Relaxed structures from a DFT study of Nb on Ni's site at the antiphase boundary on (110) in NiAl (Pm-3m)

They can include metastable forms and reference structures, such as a clean host or a free molecule. Learned potentials proposed many of the starting structures, and made any amorphous part.

A guest at one site (Al72NbNi71), relaxed in r2SCAN:
144
Lattice="0 8.1003 0 -8.5917 0 0 -1.4319 -2.842 24.3886" pbc="T T T"
Al -7.165 0.417 0.943
Al -4.3 0.416 0.943
Al -1.438 0.416 0.943
Ni -5.732 2.442 0.948
Al -7.166 4.465 0.95
Al -1.437 4.465 0.949
Ni -8.597 6.491 0.949
Ni -5.733 6.491 0.947
Ni -2.869 6.49 0.948
Ni -8.598 2.437 0.951
Ni -2.87 2.442 0.952
Al -4.301 4.466 0.953
Ni -8.597 0.404 2.957
Ni -5.733 0.4 2.957
Ni -2.87 0.403 2.959
Al -7.165 2.428 2.967
Al -4.302 2.429 2.967
Al -1.437 2.43 2.967
Ni -8.597 4.452 2.972
Ni -5.74 4.451 2.973
Ni -2.864 4.453 2.973
Al -7.167 6.479 2.964
Al -4.302 6.478 2.964
Al -1.436 6.479 2.964
Al -7.163 0.399 4.979
Al -4.302 0.397 4.978
Al -1.44 0.399 4.979
Ni -8.597 2.424 4.981
Ni -5.737 2.424 4.985
Ni -2.868 2.424 4.983
Al -7.171 4.448 5
Al -4.303 4.448 4.985
Al -1.433 4.448 5
Ni -8.599 6.479 4.978
Ni -5.741 6.47 4.974
Ni -2.863 6.47 4.974
Ni -8.598 0.395 6.985
Ni -5.732 0.397 6.998
Ni -2.873 0.396 6.998
Al -7.164 2.421 7.004
Al -4.302 2.415 7
Al -1.44 2.421 7.004
Ni -2.882 4.449 7.012
Ni -5.723 4.451 7.012
Al -7.172 6.46 7.002
Al -4.303 6.473 6.981
Al -1.432 6.459 7.002
Ni -8.598 4.438 7.055
Al -7.125 0.373 8.981
Al -4.303 0.368 9.039
Al -1.48 0.373 8.978
Ni -8.598 2.377 9.041
Ni -5.72 2.403 9.031
Ni -2.887 2.403 9.03
Al -7.155 4.406 9.039
Al -4.303 4.413 9.039
Al -1.45 4.406 9.039
Ni -5.711 6.433 8.996
Ni -2.894 6.433 8.996
Ni -8.598 6.435 9.063
Al -4.302 2.354 11.036
Al -7.16 2.469 11.041
Al -1.445 2.47 11.038
Al -7.025 6.297 11.017
Al -1.58 6.296 11.016
Al -4.302 6.447 11.026
Ni -5.737 0.356 11.07
Ni -2.869 0.355 11.067
Ni -5.67 4.375 11.081
Ni -2.933 4.376 11.081
Ni -8.597 4.456 11.055
Nb -8.6 0.229 11.222
Ni -7.127 -0.389 13.239
Ni -1.471 -0.391 13.238
Ni -4.299 -0.348 13.202
Al -2.827 1.649 13.237
Al -5.769 1.65 13.24
Ni -4.299 3.633 13.217
Ni -7.134 3.759 13.207
Ni -1.465 3.758 13.207
Al -8.595 5.75 13.216
Al -5.684 5.701 13.267
Al -2.914 5.701 13.268
Al -8.593 1.786 13.352
Al -8.596 -0.34 15.223
Al -5.716 -0.342 15.241
Al -2.881 -0.343 15.241
Ni -4.296 1.678 15.22
Al -8.595 3.734 15.223
Al -5.729 3.699 15.228
Al -2.868 3.701 15.229
Ni -7.145 5.741 15.241
Ni -1.451 5.741 15.242
Ni -7.147 1.697 15.277
Ni -1.452 1.697 15.276
Ni -4.3 5.719 15.26
Ni -7.164 -0.366 17.247
Ni -1.433 -0.366 17.248
Ni -4.299 -0.369 17.257
Al -8.595 1.671 17.267
Al -5.724 1.663 17.271
Al -2.875 1.662 17.271
Ni -7.158 3.7 17.251
Ni -4.298 3.68 17.259
Ni -1.439 3.699 17.252
Al -8.596 5.716 17.255
Al -5.73 5.714 17.269
Al -2.868 5.714 17.268
Al -8.595 -0.374 19.274
Al -5.733 -0.373 19.277
Al -2.866 -0.373 19.277
Ni -7.165 1.65 19.285
Ni -1.433 1.649 19.283
Ni -4.3 1.653 19.291
Al -8.595 3.675 19.277
Al -5.733 3.676 19.278
Al -2.866 3.676 19.278
Ni -7.167 5.696 19.278
Ni -4.299 5.704 19.286
Ni -1.434 5.696 19.278
Al -8.596 -2.406 21.297
Al -5.733 -2.404 21.296
Al -2.867 -2.403 21.298
Ni -7.167 -0.383 21.298
Ni -4.3 -0.375 21.299
Ni -1.433 -0.382 21.296
Al -8.596 1.645 21.3
Al -5.735 1.645 21.301
Al -2.865 1.645 21.301
Ni -7.165 3.671 21.302
Ni -4.299 3.672 21.294
Ni -1.436 3.673 21.3
Ni -7.164 -2.412 23.312
Ni -4.302 -2.415 23.312
Ni -1.436 -2.411 23.313
Al -8.597 -0.387 23.317
Al -5.732 -0.388 23.317
Al -2.868 -0.388 23.317
Ni -7.163 1.64 23.32
Ni -4.3 1.635 23.318
Ni -1.437 1.64 23.322
Al -8.597 3.662 23.318
Al -5.731 3.662 23.316
Al -2.869 3.661 23.317

A guest at one site (Al72NbNi71), relaxed in r2SCAN:
144
Lattice="0 8.1003 0 -8.5917 0 0 -1.4319 -2.842 24.3886" pbc="T T T"
Al -7.165 0.436 0.944
Al -4.301 0.436 0.939
Al -1.438 0.436 0.943
Ni -8.597 2.461 0.924
Ni -5.736 2.463 0.924
Ni -2.867 2.464 0.925
Al -7.167 4.49 0.936
Al -4.302 4.49 0.932
Al -1.435 4.491 0.936
Ni -2.865 6.514 0.949
Ni -8.597 6.514 0.953
Ni -5.738 6.513 0.951
Al -7.166 2.473 2.943
Al -4.302 2.47 2.927
Al -1.436 2.473 2.944
Ni -5.733 4.497 2.944
Ni -2.869 4.497 2.944
Ni -8.597 0.45 2.961
Ni -5.733 0.442 2.962
Ni -2.87 0.442 2.961
Ni -8.597 4.502 2.952
Al -7.168 6.525 2.976
Al -4.301 6.524 2.964
Al -1.435 6.525 2.975
Ni -8.596 2.491 4.942
Ni -5.711 2.487 4.929
Ni -2.893 2.486 4.93
Al -7.164 0.454 4.981
Al -4.302 0.463 4.995
Al -1.439 0.454 4.981
Al -7.159 4.523 4.968
Al -4.302 4.516 4.961
Al -1.443 4.524 4.968
Ni -8.597 6.537 5.036
Ni -5.719 6.545 4.995
Ni -2.883 6.545 4.994
Al -7.073 2.52 6.886
Al -1.531 2.52 6.883
Ni -8.597 0.461 7.019
Ni -5.747 0.471 7.037
Ni -2.856 0.471 7.036
Al -4.302 2.483 6.992
Ni -8.597 4.517 7.007
Ni -5.691 4.549 6.992
Ni -2.914 4.55 6.992
Al -7.157 6.53 7.018
Al -1.445 6.53 7.018
Al -4.302 6.562 7.019
Nb -8.599 2.392 8.966
Ni -5.695 2.416 9.044
Ni -2.907 2.418 9.043
Al -7.089 0.298 9.12
Al -1.513 0.296 9.118
Al -4.301 0.394 9.082
Al -4.301 4.44 9.063
Al -7.102 4.517 9.052
Al -1.499 4.519 9.051
Ni -8.596 6.465 9.054
Ni -5.702 6.459 9.068
Ni -2.903 6.459 9.066
Ni -5.694 0.335 11.134
Ni -2.903 0.334 11.135
Ni -8.598 0.365 11.112
Al -7.119 2.384 11.114
Al -4.3 2.397 11.058
Al -1.483 2.384 11.114
Ni -8.594 4.406 11.078
Ni -5.729 4.425 11.094
Ni -2.871 4.425 11.093
Al -7.173 6.441 11.073
Al -4.301 6.429 11.069
Al -1.429 6.44 11.072
Ni -7.168 -0.409 13.231
Ni -4.302 -0.431 13.247
Ni -1.43 -0.411 13.232
Ni -7.154 3.641 13.228
Ni -4.298 3.641 13.217
Ni -1.449 3.64 13.227
Al -8.595 5.654 13.247
Al -8.597 1.61 13.273
Al -5.723 1.601 13.27
Al -2.877 1.599 13.271
Al -5.733 5.661 13.258
Al -2.866 5.662 13.257
Al -8.596 -0.411 15.23
Al -5.733 -0.414 15.234
Al -2.866 -0.414 15.233
Ni -7.16 1.614 15.248
Ni -4.3 1.614 15.245
Ni -1.44 1.614 15.249
Al -8.596 3.64 15.224
Al -5.731 3.64 15.227
Al -2.869 3.639 15.227
Ni -7.167 5.666 15.235
Ni -4.299 5.659 15.243
Ni -1.433 5.667 15.235
Ni -7.165 -0.435 17.25
Ni -1.437 -0.435 17.25
Ni -7.165 3.616 17.245
Ni -4.3 3.623 17.245
Ni -1.435 3.616 17.244
Ni -4.298 -0.43 17.25
Al -8.596 1.599 17.261
Al -5.732 1.6 17.264
Al -2.869 1.601 17.264
Al -8.596 5.648 17.259
Al -5.734 5.65 17.259
Al -2.867 5.649 17.259
Al -8.596 -0.414 19.27
Al -5.731 -0.413 19.269
Al -2.869 -0.412 19.271
Ni -7.166 1.611 19.281
Ni -4.301 1.615 19.279
Ni -1.435 1.611 19.278
Al -8.597 3.638 19.271
Al -5.734 3.638 19.269
Al -2.866 3.638 19.271
Ni -7.164 5.664 19.28
Ni -4.3 5.662 19.277
Ni -1.437 5.665 19.278
Al -8.598 -2.422 21.293
Al -5.732 -2.422 21.292
Al -2.868 -2.422 21.293
Ni -7.164 -0.393 21.287
Ni -4.302 -0.396 21.288
Ni -1.437 -0.393 21.286
Al -8.598 1.631 21.291
Al -5.732 1.63 21.291
Al -2.868 1.63 21.291
Ni -7.163 3.657 21.292
Ni -4.301 3.653 21.291
Ni -1.438 3.658 21.296
Ni -7.166 -2.412 23.31
Ni -4.3 -2.412 23.309
Ni -1.436 -2.413 23.314
Al -8.597 -0.388 23.301
Al -5.732 -0.388 23.303
Al -2.869 -0.388 23.302
Ni -7.165 1.637 23.303
Ni -4.3 1.639 23.306
Ni -1.437 1.633 23.307
Al -8.598 3.662 23.313
Al -5.733 3.664 23.315
Al -2.868 3.663 23.313

A guest at one site (Al72NbNi71), relaxed in r2SCAN:
144
Lattice="0 8.1003 0 -8.5917 0 0 -1.4319 -2.842 24.3886" pbc="T T T"
Al -7.161 0.424 0.922
Al -4.3 0.424 0.92
Al -1.441 0.424 0.922
Ni -8.597 2.445 0.926
Ni -5.736 2.452 0.931
Ni -2.865 2.452 0.93
Al -7.171 4.475 0.948
Al -4.301 4.476 0.932
Al -1.431 4.475 0.947
Ni -8.597 6.501 0.929
Ni -5.736 6.498 0.935
Ni -2.865 6.497 0.935
Ni -8.596 0.427 2.916
Ni -5.724 0.427 2.94
Ni -2.876 0.426 2.942
Al -7.166 2.46 2.947
Al -4.3 2.451 2.938
Al -1.435 2.46 2.948
Al -4.301 6.503 2.945
Ni -8.597 4.478 3.012
Ni -5.72 4.477 2.961
Ni -2.882 4.476 2.96
Al -7.166 6.496 2.951
Al -1.435 6.495 2.952
Al -7.112 0.435 4.907
Al -1.489 0.434 4.91
Al -4.3 0.43 4.982
Ni -8.597 2.462 4.98
Ni -5.71 2.469 4.956
Ni -2.893 2.47 4.956
Al -7.155 4.482 4.989
Al -4.301 4.484 4.989
Al -1.447 4.483 4.989
Ni -8.596 6.505 4.989
Ni -5.716 6.497 4.968
Ni -2.886 6.497 4.967
Ni -5.699 0.434 7.037
Ni -2.905 0.435 7.038
Al -4.3 2.449 7.019
Al -7.097 2.545 7.01
Al -1.504 2.541 7.01
Ni -8.598 4.487 7.037
Ni -5.695 4.483 7.04
Ni -2.905 4.483 7.038
Al -7.093 6.415 7.029
Al -1.508 6.419 7.028
Al -4.301 6.508 7.024
Nb -8.592 0.429 7.062
Al -4.301 0.397 9.09
Ni -8.597 2.417 9.071
Ni -5.722 2.429 9.073
Ni -2.882 2.429 9.074
Al -7.159 4.447 9.084
Al -4.3 4.439 9.082
Al -1.442 4.448 9.083
Ni -8.596 6.473 9.078
Ni -5.707 6.453 9.088
Ni -2.895 6.455 9.087
Al -7.087 0.386 9.186
Al -1.514 0.387 9.181
Ni -8.597 0.391 11.125
Ni -5.717 0.383 11.127
Ni -2.885 0.383 11.127
Al -7.168 2.434 11.065
Al -4.301 2.416 11.067
Al -1.435 2.432 11.065
Ni -5.718 4.436 11.093
Ni -2.882 4.434 11.093
Ni -8.597 4.454 11.058
Al -7.161 6.456 11.071
Al -4.3 6.465 11.073
Al -1.441 6.457 11.071
Ni -7.162 -0.388 13.222
Ni -4.301 -0.383 13.222
Ni -1.44 -0.388 13.223
Ni -7.168 3.678 13.206
Ni -4.302 3.664 13.221
Ni -1.433 3.678 13.205
Al -8.597 1.637 13.258
Al -5.735 1.64 13.26
Al -2.865 1.641 13.259
Al -8.597 5.687 13.252
Al -5.73 5.685 13.256
Al -2.871 5.685 13.255
Al -8.597 -0.392 15.22
Al -5.732 -0.39 15.223
Al -2.869 -0.389 15.222
Ni -7.167 1.633 15.235
Ni -4.301 1.639 15.236
Ni -1.433 1.633 15.235
Al -8.596 3.66 15.217
Al -5.736 3.66 15.218
Al -2.865 3.659 15.216
Ni -7.164 5.683 15.234
Ni -4.299 5.687 15.234
Ni -1.438 5.684 15.234
Ni -7.165 -0.42 17.241
Ni -4.301 -0.413 17.241
Ni -1.435 -0.422 17.24
Ni -7.164 3.634 17.24
Ni -4.299 3.634 17.234
Ni -1.437 3.634 17.238
Al -5.732 5.665 17.25
Al -8.597 1.615 17.254
Al -5.734 1.615 17.254
Al -2.867 1.615 17.253
Al -8.596 5.663 17.251
Al -2.87 5.666 17.253
Al -8.598 -0.402 19.263
Al -5.732 -0.402 19.262
Al -2.868 -0.403 19.263
Ni -7.164 1.624 19.273
Ni -4.3 1.62 19.274
Ni -1.438 1.624 19.275
Al -8.597 3.647 19.262
Al -5.732 3.646 19.261
Al -2.868 3.646 19.262
Ni -7.163 5.674 19.268
Ni -4.303 5.67 19.269
Ni -1.437 5.674 19.268
Al -8.596 -2.419 21.279
Al -5.732 -2.42 21.282
Al -2.87 -2.42 21.28
Ni -7.164 -0.392 21.281
Ni -4.302 -0.392 21.284
Ni -1.438 -0.395 21.286
Al -8.598 1.631 21.287
Al -5.733 1.631 21.29
Al -2.868 1.631 21.287
Ni -7.165 3.657 21.283
Ni -4.301 3.656 21.282
Ni -1.437 3.661 21.287
Ni -7.165 -2.42 23.29
Ni -4.301 -2.418 23.291
Ni -1.437 -2.42 23.288
Al -8.596 -0.394 23.301
Al -5.733 -0.394 23.302
Al -2.869 -0.393 23.302
Ni -7.169 1.629 23.307
Ni -4.297 1.631 23.305
Ni -1.436 1.629 23.309
Al -8.596 3.655 23.304
Al -5.733 3.656 23.304
Al -2.87 3.654 23.303

A guest at one site (Al72NbNi71), relaxed in r2SCAN:
144
Lattice="0 8.1003 0 -8.5917 0 0 -1.4319 -2.842 24.3886" pbc="T T T"
Al -7.101 0.407 0.841
Al -1.502 0.406 0.841
Al -4.301 0.411 0.928
Ni -8.597 2.438 0.937
Ni -5.718 2.446 0.93
Ni -2.886 2.447 0.929
Al -7.157 4.46 0.937
Al -4.302 4.458 0.936
Al -1.445 4.461 0.937
Ni -8.596 6.48 0.926
Ni -5.712 6.471 0.919
Ni -2.892 6.471 0.918
Nb -8.596 0.417 2.971
Ni -5.698 0.415 2.982
Ni -2.905 0.415 2.981
Al -4.301 2.437 2.982
Al -7.096 2.529 2.989
Al -1.505 2.528 2.987
Ni -8.597 4.465 2.98
Ni -5.696 4.466 2.981
Ni -2.906 4.466 2.979
Al -7.098 6.405 2.972
Al -1.504 6.405 2.97
Al -4.301 6.496 2.976
Al -4.301 0.429 5.036
Ni -8.597 2.463 5.026
Ni -5.71 2.469 5.04
Ni -2.891 2.468 5.039
Al -7.156 4.479 5.025
Al -4.3 4.483 5.026
Al -1.446 4.48 5.025
Ni -8.596 6.498 5.016
Ni -5.717 6.495 5.026
Ni -2.883 6.496 5.025
Al -7.109 0.435 5.116
Al -1.492 0.434 5.114
Ni -8.597 4.489 7.003
Ni -8.599 0.438 7.106
Ni -5.725 0.44 7.084
Ni -2.877 0.44 7.085
Al -7.164 2.466 7.058
Al -4.3 2.457 7.064
Al -1.438 2.467 7.058
Ni -5.717 4.491 7.057
Ni -2.885 4.491 7.056
Al -7.164 6.499 7.052
Al -4.3 6.511 7.055
Al -1.437 6.499 7.052
Al -7.162 0.408 9.1
Al -4.301 0.407 9.103
Al -1.44 0.407 9.1
Ni -8.597 2.429 9.079
Ni -5.736 2.434 9.078
Ni -2.865 2.433 9.078
Al -7.17 4.458 9.071
Al -4.3 4.458 9.087
Al -1.431 4.459 9.071
Ni -8.596 6.485 9.071
Ni -5.735 6.48 9.072
Ni -2.867 6.481 9.072
Al -1.435 6.478 11.05
Ni -8.596 0.398 11.102
Ni -5.732 0.396 11.1
Ni -2.868 0.397 11.101
Al -7.166 2.431 11.055
Al -4.301 2.43 11.055
Al -1.436 2.431 11.056
Ni -8.596 4.449 11.081
Ni -5.737 4.449 11.082
Ni -2.863 4.45 11.081
Al -7.166 6.478 11.05
Al -4.3 6.478 11.051
Ni -7.166 -0.377 13.208
Ni -4.301 -0.374 13.207
Ni -1.434 -0.377 13.206
Al -8.596 1.647 13.244
Al -5.732 1.645 13.244
Al -2.867 1.645 13.245
Ni -7.163 3.678 13.204
Ni -4.301 3.68 13.199
Ni -1.439 3.68 13.203
Al -8.596 5.695 13.237
Al -5.732 5.697 13.235
Al -2.868 5.697 13.237
Al -8.597 -0.381 15.207
Al -5.732 -0.382 15.206
Al -2.867 -0.382 15.206
Ni -7.163 1.646 15.224
Ni -4.299 1.641 15.224
Ni -1.437 1.646 15.227
Al -8.597 3.668 15.204
Al -5.732 3.667 15.203
Al -2.868 3.667 15.204
Ni -7.163 5.695 15.216
Ni -4.302 5.692 15.216
Ni -1.436 5.695 15.215
Ni -7.164 -0.415 17.224
Ni -4.3 -0.413 17.227
Ni -1.437 -0.418 17.23
Al -8.597 1.617 17.242
Al -5.733 1.618 17.244
Al -2.868 1.617 17.242
Ni -7.165 3.636 17.224
Ni -4.3 3.635 17.222
Ni -1.436 3.638 17.228
Al -8.596 5.668 17.231
Al -5.732 5.667 17.233
Al -2.87 5.668 17.232
Al -8.596 -0.405 19.25
Al -5.733 -0.405 19.248
Al -8.596 3.643 19.248
Al -5.733 3.644 19.246
Al -2.869 3.643 19.247
Ni -7.165 5.668 19.243
Ni -4.301 5.67 19.245
Ni -1.437 5.669 19.241
Al -2.869 -0.404 19.25
Ni -7.17 1.619 19.265
Ni -4.296 1.621 19.263
Ni -1.437 1.619 19.266
Al -8.594 -2.427 21.258
Al -5.733 -2.427 21.253
Al -2.872 -2.427 21.258
Ni -7.167 -0.397 21.268
Ni -4.299 -0.397 21.268
Ni -1.437 -0.402 21.268
Al -8.602 1.623 21.287
Al -5.733 1.623 21.272
Al -2.865 1.623 21.287
Ni -7.167 3.648 21.264
Ni -4.298 3.648 21.264
Ni -1.438 3.652 21.262
Ni -7.153 -2.431 23.265
Ni -4.313 -2.432 23.267
Ni -1.436 -2.432 23.251
Al -8.596 -0.398 23.288
Al -5.733 -0.407 23.287
Al -2.87 -0.398 23.289
Ni -7.151 1.618 23.299
Ni -4.316 1.618 23.298
Ni -1.437 1.617 23.348
Al -8.595 3.636 23.283
Al -5.734 3.645 23.279
Al -2.871 3.635 23.284

A guest at one site (Al72NbNi71), relaxed in r2SCAN:
144
Lattice="0 8.1003 0 -8.5917 0 0 -1.4319 -2.842 24.3886" pbc="T T T"
Nb -8.598 2.437 0.946
Al -7.096 0.328 0.956
Al -1.506 0.327 0.955
Al -4.301 0.417 0.955
Ni -5.695 2.438 0.955
Ni -2.907 2.439 0.955
Al -7.096 4.549 0.956
Al -4.301 4.461 0.954
Al -1.505 4.55 0.955
Ni -8.596 6.488 0.955
Ni -5.697 6.489 0.959
Ni -2.906 6.489 0.957
Ni -8.596 0.409 3.004
Ni -5.713 0.4 3.015
Ni -2.887 0.401 3.016
Al -4.3 2.439 3.005
Ni -8.597 4.467 3.003
Ni -5.712 4.475 3.014
Ni -2.888 4.474 3.013
Al -7.156 6.488 2.996
Al -4.3 6.489 2.998
Al -1.444 6.489 2.996
Al -7.106 2.441 3.084
Al -1.495 2.439 3.084
Al -7.165 0.413 5.039
Al -4.301 0.423 5.044
Al -1.436 0.413 5.039
Ni -5.722 2.446 5.043
Ni -2.879 2.445 5.045
Al -7.164 4.48 5.037
Al -4.3 4.47 5.043
Al -1.438 4.479 5.038
Ni -8.597 6.495 4.968
Ni -5.718 6.497 5.019
Ni -2.882 6.496 5.019
Ni -8.598 2.448 5.063
Al -7.17 6.502 7.032
Al -4.3 6.502 7.047
Al -1.431 6.502 7.032
Ni -8.597 0.436 7.065
Ni -5.736 0.431 7.064
Ni -2.867 0.431 7.063
Al -7.161 2.452 7.057
Al -4.3 2.453 7.062
Al -1.44 2.452 7.058
Ni -8.597 4.481 7.064
Ni -5.735 4.487 7.063
Ni -2.867 4.486 7.062
Al -7.165 0.406 9.08
Al -4.3 0.407 9.081
Al -1.437 0.407 9.08
Ni -8.597 2.432 9.077
Ni -5.734 2.431 9.074
Ni -2.867 2.432 9.077
Al -7.165 4.459 9.081
Al -4.3 4.457 9.081
Al -1.436 4.459 9.08
Ni -8.598 6.483 9.058
Ni -5.737 6.482 9.062
Ni -2.864 6.483 9.06
Al -7.164 2.432 11.05
Al -4.301 2.431 11.049
Al -7.166 6.481 11.043
Al -4.301 6.481 11.04
Al -1.435 6.482 11.043
Ni -8.596 0.405 11.079
Ni -5.733 0.399 11.079
Ni -2.868 0.4 11.082
Al -1.437 2.431 11.051
Ni -8.597 4.449 11.081
Ni -2.867 4.45 11.083
Ni -5.732 4.451 11.082
Ni -7.166 -0.371 13.193
Ni -4.302 -0.374 13.193
Ni -1.435 -0.372 13.192
Al -8.597 1.647 13.235
Al -5.731 1.646 13.233
Al -2.869 1.647 13.235
Ni -7.163 3.678 13.199
Ni -4.301 3.677 13.201
Ni -1.437 3.677 13.203
Al -8.596 5.695 13.231
Al -5.732 5.696 13.23
Al -2.867 5.695 13.231
Al -8.596 -0.382 15.191
Al -5.732 -0.383 15.192
Al -2.869 -0.383 15.191
Ni -7.163 1.642 15.212
Ni -4.3 1.643 15.215
Ni -1.437 1.639 15.216
Al -8.597 3.667 15.201
Al -5.733 3.668 15.203
Al -2.868 3.668 15.201
Ni -7.165 5.693 15.211
Ni -4.3 5.693 15.211
Ni -1.436 5.695 15.214
Ni -7.165 -0.413 17.203
Ni -4.299 -0.413 17.205
Ni -1.437 -0.413 17.203
Al -8.596 1.619 17.232
Al -5.733 1.619 17.23
Al -2.869 1.62 17.232
Ni -7.169 3.636 17.225
Ni -4.296 3.638 17.223
Ni -1.436 3.637 17.228
Al -8.596 5.667 17.231
Al -5.733 5.668 17.23
Al -2.869 5.667 17.23
Al -8.593 -0.403 19.229
Al -5.733 -0.404 19.223
Al -2.872 -0.404 19.229
Ni -7.166 1.625 19.247
Ni -4.299 1.624 19.246
Ni -1.438 1.62 19.246
Al -5.733 3.647 19.242
Ni -7.167 5.669 19.247
Ni -4.299 5.669 19.246
Ni -1.437 5.673 19.244
Al -8.601 3.647 19.257
Al -2.865 3.647 19.257
Ni -7.153 -0.396 21.241
Ni -4.314 -0.396 21.243
Ni -1.436 -0.397 21.227
Al -8.596 -2.432 21.261
Al -5.733 -2.423 21.258
Al -2.87 -2.432 21.261
Al -8.596 1.635 21.261
Al -5.734 1.627 21.258
Al -2.87 1.635 21.262
Ni -7.152 3.654 21.274
Ni -4.315 3.654 21.274
Ni -1.438 3.653 21.323
Al -8.533 -0.4 23.205
Al -2.934 -0.4 23.204
Ni -7.147 -2.438 23.283
Ni -4.319 -2.438 23.283
Ni -1.437 -2.432 23.292
Al -5.733 -0.401 23.29
Ni -7.145 1.636 23.281
Ni -4.322 1.637 23.281
Ni -1.437 1.628 23.293
Al -8.588 3.649 23.301
Al -2.878 3.649 23.301
Al -5.734 3.65 23.3
